Relaxed structures: Fm-3m Xe(110) on F-43m CdSe(110)

1 cell of Xe(110) on 1 of CdSe(110), with [1-10] along [1-10]; the film is strained by −0.2% and −0.2% in the plane and +0.5% along its normal. The learned potential PET-MAD placed the film on the substrate, for up to three pairs of terminations. DFT then relaxed up to 6 Å on each side of the interface, with the rest of the substrate held and the rest of the film rigid, and the same atoms of each slab alone.

The interface (Cd11Se11Xe9), relaxed in r2SCAN+rVV10:
31
Lattice="4.3211 0 0 0 6.1109 0 0 0 56" pbc="T T F"
Se 2.166 1.693 7.111
Cd 0.005 0.479 7.843
Cd 2.165 3.071 9.335
Se 0.004 4.598 9.505
Se 2.165 1.574 11.572
Cd 0.005 0.041 11.661
Cd 2.161 3.055 13.767
Se 0 4.583 13.767
Cd 0 0 15.928
Se 2.161 1.528 15.928
Cd 2.161 3.055 18.088
Se 0 4.583 18.088
Cd 0 0 20.249
Se 2.161 1.528 20.249
Cd 2.161 3.055 22.409
Se 0 4.583 22.409
Cd 4.32 0.044 24.52
Se 2.159 1.574 24.608
Se 4.315 4.59 26.668
Cd 2.154 3.061 26.85
Cd 4.312 0.431 28.379
Se 2.152 1.667 29.07
Xe 4.306 4.462 31.198
Xe 2.142 1.394 33.355
Xe 4.299 4.446 35.586
Xe 2.133 1.391 37.774
Xe 4.294 4.446 39.948
Xe 2.133 1.391 42.123
Xe 4.274 4.443 44.344
Xe 2.11 1.388 46.552
Xe 4.286 4.443 48.82

The strained slab of Fm-3m Xe(110) alone (Xe9), relaxed in r2SCAN+rVV10:
9
Lattice="4.3211 0 0 0 6.1109 0 0 0 32" pbc="T T F"
Xe 4.28 4.434 7.134
Xe 2.122 1.389 9.402
Xe 4.275 4.448 11.599
Xe 2.132 1.39 13.821
Xe 4.293 4.445 15.995
Xe 2.132 1.39 18.17
Xe 4.272 4.442 20.391
Xe 2.109 1.387 22.599
Xe 4.285 4.442 24.866
